Relaxed crystal structures

GdScAu2 (Fm-3m), relaxed in r2SCAN:
{"group": "Fm-3m", "cell": {"a": 7.023}, "sites": [["Gd", "4a", 0, 0, 0], ["Sc", "4b", 0.5, 0.5, 0.5], ["Au", "8c", 0.25, 0.25, 0.25]]}

GdLuAu2 (Fm-3m), relaxed in r2SCAN:
{"group": "Fm-3m", "cell": {"a": 7.125}, "sites": [["Gd", "4a", 0, 0, 0], ["Lu", "4b", 0.5, 0.5, 0.5], ["Au", "8c", 0.25, 0.25, 0.25]]}
